Relaxed structures from a DFT study of one Zn atom on free-standing monolayer 1H-WSe2 with one Se vacancy in the upper face

They can include metastable forms and reference structures, such as a clean host or a free molecule. Learned potentials proposed many of the starting structures, and made any amorphous part.

A slab (Se53W27Zn), relaxed in r2SCAN+rVV10:
81
Lattice="14.8463 8.5715 0 -14.8463 8.5715 0 0 0 17" pbc="T T F"
Zn 13.036 9.605 5.335
Se 0.002 17.135 8.09
Se -1.663 2.837 8.265
Se 1.66 2.828 8.27
Se -6.602 5.712 8.334
Se -3.304 5.705 8.326
Se -0.002 5.712 8.31
Se 3.299 5.704 8.327
Se 6.595 5.711 8.334
Se -11.566 8.589 8.272
Se -8.256 8.571 8.328
Se -4.952 8.567 8.341
Se -1.654 8.566 8.334
Se 1.649 8.566 8.334
Se 4.946 8.567 8.341
Se 8.248 8.571 8.326
Se 11.553 8.584 8.266
Se -9.897 11.426 8.321
Se -6.6 11.422 8.334
Se -3.296 11.425 8.327
Se -0.003 11.419 8.321
Se 3.29 11.426 8.328
Se 6.593 11.423 8.334
Se 9.89 11.427 8.317
Se -4.953 14.279 8.309
Se -1.625 14.281 8.27
Se 1.619 14.283 8.272
Se 4.946 14.281 8.31
W 1.528 0.881 9.87
W -0.001 3.765 9.935
W 13.31 9.454 9.855
W -3.267 15.251 9.935
W 3.262 15.253 9.936
W -0.005 15.369 9.869
W -3.292 3.78 9.975
W 3.286 3.781 9.977
W -1.65 6.649 9.989
W 1.644 6.65 9.99
W -8.264 6.666 9.99
W -4.948 6.655 10.001
W 4.943 6.656 10.002
W 8.258 6.666 9.989
W -9.928 9.522 9.977
W -6.609 9.519 10.002
W -3.299 9.525 10.001
W -0.003 9.522 9.996
W 3.293 9.526 10.002
W 6.603 9.519 10.001
W 9.921 9.523 9.975
W -8.253 12.375 9.996
W -4.942 12.384 9.989
W -1.637 12.397 9.977
W 1.631 12.398 9.977
W 4.936 12.385 9.99
W 8.247 12.375 9.995
Se -1.594 2.74 11.584
Se 1.589 2.745 11.59
Se -0.003 5.658 11.633
Se -11.674 8.571 11.589
Se 11.671 8.573 11.583
Se -4.907 14.307 11.633
Se 4.901 14.307 11.634
Se -1.588 14.386 11.589
Se 1.58 14.387 11.589
Se -6.611 5.71 11.659
Se -3.288 5.679 11.654
Se 3.283 5.681 11.655
Se 6.606 5.711 11.659
Se -8.284 8.569 11.655
Se -4.952 8.566 11.665
Se -1.649 8.557 11.659
Se 1.643 8.558 11.66
Se 4.946 8.567 11.665
Se 8.279 8.57 11.654
Se -9.918 11.414 11.653
Se -6.595 11.431 11.66
Se -0.003 11.444 11.652
Se 6.59 11.432 11.659
Se 9.913 11.413 11.651
Se -3.284 11.45 11.655
Se 3.278 11.451 11.655

A slab (Se53W27Zn), relaxed in r2SCAN+rVV10:
81
Lattice="14.8463 8.5715 0 -14.8463 8.5715 0 0 0 17" pbc="T T F"
Zn -0.002 15.044 5.333
Se -0.001 0.004 8.092
Se -1.662 2.831 8.273
Se 1.66 2.831 8.273
Se -4.954 2.859 8.323
Se 4.952 2.859 8.323
Se -9.896 5.714 8.312
Se -6.599 5.715 8.336
Se -3.302 5.707 8.33
Se -0.001 5.714 8.312
Se 3.3 5.707 8.33
Se 6.597 5.715 8.336
Se 9.894 5.714 8.312
Se -11.562 8.594 8.272
Se -8.253 8.576 8.33
Se -4.95 8.57 8.343
Se -1.652 8.569 8.336
Se 1.65 8.569 8.336
Se 4.948 8.57 8.343
Se 8.251 8.576 8.33
Se 11.56 8.594 8.272
Se -6.598 11.427 8.336
Se -3.295 11.429 8.328
Se -0.001 11.422 8.319
Se 3.293 11.428 8.328
Se 6.596 11.427 8.336
Se -1.632 14.284 8.267
Se 1.63 14.284 8.267
W -0.001 3.769 9.937
W -11.581 6.688 9.937
W 11.579 6.688 9.937
W -13.314 9.454 9.871
W 13.312 9.454 9.871
W -0.001 15.369 9.857
W -6.597 3.808 9.998
W -3.289 3.784 9.979
W 3.287 3.784 9.979
W 6.595 3.807 9.998
W -8.261 6.67 9.992
W -4.946 6.66 10.004
W -1.648 6.653 9.991
W 1.645 6.653 9.991
W 4.944 6.66 10.004
W 8.259 6.67 9.992
W -9.925 9.526 9.979
W -6.606 9.523 10.004
W -3.297 9.529 10.003
W -0.001 9.525 9.997
W 3.294 9.529 10.003
W 6.604 9.523 10.003
W 9.922 9.526 9.979
W -4.94 12.39 9.991
W -1.634 12.402 9.977
W 1.632 12.402 9.977
W 4.937 12.39 9.991
Se -1.593 2.747 11.591
Se 1.591 2.747 11.591
Se -9.944 5.74 11.635
Se -0.001 5.662 11.636
Se 9.941 5.74 11.635
Se -11.671 8.574 11.591
Se 11.669 8.574 11.591
Se -1.583 14.391 11.586
Se 1.58 14.391 11.586
Se -4.932 2.846 11.655
Se 4.93 2.846 11.655
Se -6.609 5.715 11.662
Se -3.286 5.684 11.657
Se 3.284 5.684 11.657
Se 6.606 5.715 11.662
Se -8.281 8.573 11.657
Se -4.949 8.571 11.667
Se -1.647 8.562 11.661
Se 1.644 8.562 11.661
Se 4.947 8.571 11.667
Se 8.279 8.573 11.657
Se -6.593 11.436 11.661
Se -0.001 11.449 11.653
Se 6.591 11.436 11.661
Se -3.281 11.455 11.656
Se 3.278 11.455 11.656

A slab (Se53W27Zn), relaxed in r2SCAN+rVV10:
81
Lattice="14.8463 8.5715 0 -14.8463 8.5715 0 0 0 17" pbc="T T F"
Zn -0.001 3.834 5.353
Se -0.001 17.116 8.075
Se -1.667 2.805 8.25
Se 1.665 2.805 8.25
Se -6.6 5.692 8.315
Se -3.304 5.684 8.306
Se -0.001 5.697 8.286
Se 3.302 5.684 8.306
Se 6.598 5.692 8.315
Se -4.951 8.547 8.322
Se -1.653 8.547 8.315
Se 1.651 8.547 8.315
Se 4.949 8.547 8.322
Se -11.564 8.568 8.252
Se -8.254 8.552 8.309
Se 8.252 8.552 8.309
Se 11.562 8.568 8.252
Se -9.895 11.406 8.301
Se -6.598 11.403 8.316
Se -3.294 11.406 8.309
Se -0.001 11.4 8.302
Se 3.292 11.406 8.309
Se 6.596 11.403 8.316
Se 9.892 11.406 8.302
Se -4.951 14.26 8.291
Se -1.623 14.263 8.253
Se 1.621 14.263 8.253
Se 4.949 14.26 8.291
W -0.001 3.747 9.906
W -13.317 9.43 9.85
W 13.315 9.43 9.85
W -3.266 15.233 9.917
W 3.264 15.233 9.917
W -0.001 15.349 9.852
W -3.29 3.762 9.957
W 3.288 3.762 9.957
W -8.262 6.646 9.971
W -4.947 6.636 9.982
W -1.649 6.629 9.97
W 1.647 6.629 9.97
W 4.945 6.636 9.982
W 8.26 6.646 9.971
W -9.927 9.502 9.958
W -6.607 9.499 9.983
W -3.297 9.506 9.982
W -0.001 9.501 9.976
W 3.295 9.506 9.982
W 6.605 9.499 9.983
W 9.925 9.502 9.958
W -8.252 12.355 9.977
W -4.94 12.365 9.971
W -1.635 12.378 9.958
W 1.632 12.378 9.958
W 4.938 12.365 9.971
W 8.249 12.355 9.977
Se -1.589 2.727 11.567
Se 1.587 2.727 11.566
Se -0.001 5.636 11.61
Se -6.609 5.691 11.641
Se -3.286 5.661 11.636
Se 3.284 5.661 11.636
Se 6.607 5.691 11.641
Se -8.283 8.55 11.636
Se -4.95 8.547 11.647
Se -1.647 8.537 11.64
Se 1.645 8.537 11.64
Se 4.948 8.547 11.647
Se 8.281 8.55 11.636
Se -11.673 8.551 11.571
Se 11.671 8.551 11.571
Se -9.917 11.394 11.633
Se -6.594 11.412 11.641
Se -3.282 11.431 11.636
Se -0.001 11.423 11.634
Se 3.28 11.431 11.636
Se 6.592 11.412 11.641
Se 9.915 11.394 11.633
Se -4.905 14.287 11.615
Se 4.903 14.287 11.615
Se -1.586 14.365 11.571
Se 1.584 14.365 11.571

A slab (Se53W27Zn), relaxed in r2SCAN+rVV10:
81
Lattice="14.8463 8.5715 0 -14.8463 8.5715 0 0 0 17" pbc="T T F"
Se -0.001 0 6.834
Se -1.66 2.878 6.808
Se 1.657 2.878 6.808
Se -11.526 8.568 6.808
Se 11.524 8.568 6.808
Se -1.665 14.268 6.808
Se 1.663 14.267 6.808
Se -4.952 2.858 6.858
Se 4.95 2.858 6.858
Se -9.896 5.713 6.857
Se -6.598 5.714 6.858
Se -3.304 5.718 6.856
Se -0.001 5.716 6.857
Se 3.302 5.718 6.856
Se 6.596 5.714 6.858
Se 9.894 5.713 6.857
Se -8.244 8.573 6.856
Se -4.95 8.571 6.865
Se -1.652 8.572 6.858
Se 1.649 8.572 6.858
Se 4.948 8.571 6.865
Se 8.242 8.572 6.856
Se -6.6 11.427 6.858
Se -3.302 11.423 6.855
Se -0.001 11.426 6.857
Se 3.3 11.423 6.856
Se 6.598 11.427 6.858
W 1.679 0.97 8.45
W -1.681 0.97 8.45
W -6.602 3.81 8.524
W -3.291 3.808 8.514
W -0.001 3.786 8.499
W 3.289 3.808 8.514
W 6.6 3.811 8.524
W -11.568 6.678 8.499
W -8.247 6.67 8.522
W -4.95 6.664 8.528
W -1.655 6.667 8.522
W 1.652 6.667 8.522
W 4.948 6.664 8.528
W 8.245 6.67 8.522
W 11.566 6.678 8.499
W -9.904 9.517 8.514
W -6.602 9.525 8.528
W -3.298 9.525 8.527
W -0.001 9.521 8.524
W 3.295 9.525 8.528
W 6.6 9.525 8.528
W 9.902 9.516 8.514
W -4.948 12.377 8.522
W -1.654 12.389 8.514
W 1.652 12.389 8.514
W 4.946 12.377 8.522
W -0.001 15.202 8.45
Zn -0.001 -0.001 10.184
Se -1.631 2.827 10.17
Se 1.629 2.828 10.171
Se -4.944 2.853 10.179
Se 4.942 2.853 10.179
Se -9.914 5.723 10.172
Se -6.603 5.713 10.192
Se -3.296 5.706 10.189
Se -0.001 5.696 10.172
Se 3.294 5.706 10.188
Se 6.6 5.713 10.192
Se 9.912 5.723 10.172
Se -11.584 8.569 10.171
Se -8.258 8.572 10.189
Se -4.95 8.571 10.192
Se -1.649 8.569 10.191
Se 1.646 8.569 10.191
Se 4.948 8.571 10.192
Se 8.256 8.572 10.189
Se 11.582 8.569 10.171
Se -6.598 11.432 10.192
Se -3.295 11.436 10.189
Se -0.001 11.435 10.179
Se 3.293 11.436 10.189
Se 6.596 11.431 10.192
Se -1.635 14.317 10.17
Se 1.633 14.317 10.171

A slab (Se53W27Zn), relaxed in r2SCAN+rVV10:
81
Lattice="14.8463 8.5715 0 -14.8463 8.5715 0 0 0 17" pbc="T T F"
Se -0.001 0 5.752
Se -1.662 2.834 5.932
Se 1.661 2.834 5.933
Se -11.563 8.593 5.934
Se 11.561 8.593 5.933
Se -1.624 14.287 5.933
Se 1.623 14.287 5.933
Se -4.954 2.859 5.984
Se 4.952 2.859 5.984
Se -9.898 5.714 5.975
Se -6.6 5.716 5.998
Se -3.302 5.709 5.991
Se -0.001 5.715 5.974
Se 3.3 5.709 5.991
Se 6.598 5.716 5.998
Se 9.897 5.714 5.975
Se -8.253 8.576 5.992
Se -4.95 8.571 6.005
Se -1.652 8.57 5.998
Se 1.65 8.57 5.998
Se 4.948 8.571 6.005
Se 8.251 8.576 5.992
Se -6.598 11.428 5.999
Se -3.295 11.43 5.991
Se -0.001 11.424 5.984
Se 3.293 11.429 5.991
Se 6.596 11.428 5.998
W -1.532 0.884 7.527
W 1.529 0.884 7.528
W 0 15.375 7.527
W -3.289 3.785 7.639
W -0.001 3.768 7.599
W 3.287 3.785 7.639
W -11.584 6.687 7.6
W 11.583 6.688 7.601
W -9.926 9.527 7.64
W 9.924 9.527 7.639
W -1.634 12.403 7.639
W 1.633 12.403 7.639
W -6.597 3.808 7.66
W 6.595 3.808 7.66
W -8.262 6.671 7.654
W -4.947 6.66 7.665
W -1.647 6.653 7.653
W 1.646 6.653 7.653
W 4.945 6.66 7.665
W 8.26 6.671 7.654
W -6.606 9.524 7.665
W -3.296 9.53 7.665
W -0.001 9.526 7.66
W 3.295 9.529 7.665
W 6.604 9.524 7.665
W -4.94 12.39 7.654
W 4.938 12.39 7.654
Se -1.593 2.746 9.252
Se 1.591 2.746 9.252
Se -4.931 2.846 9.315
Se 4.929 2.846 9.316
Se -9.944 5.741 9.298
Se -6.609 5.715 9.324
Se -3.286 5.684 9.318
Se -0.001 5.661 9.298
Se 3.284 5.684 9.318
Se 6.607 5.716 9.324
Se 9.943 5.741 9.298
Se -11.674 8.578 9.252
Se -8.282 8.574 9.319
Se -4.95 8.571 9.33
Se -1.646 8.562 9.323
Se 1.645 8.562 9.324
Se 4.948 8.571 9.33
Se 8.28 8.574 9.319
Se 11.672 8.578 9.252
Se -6.593 11.436 9.324
Se -0.001 11.45 9.315
Se 6.592 11.437 9.324
Se -3.281 11.455 9.318
Se 3.279 11.456 9.318
Se -1.582 14.391 9.253
Se 1.581 14.391 9.252
Zn -0.013 17.129 11.248
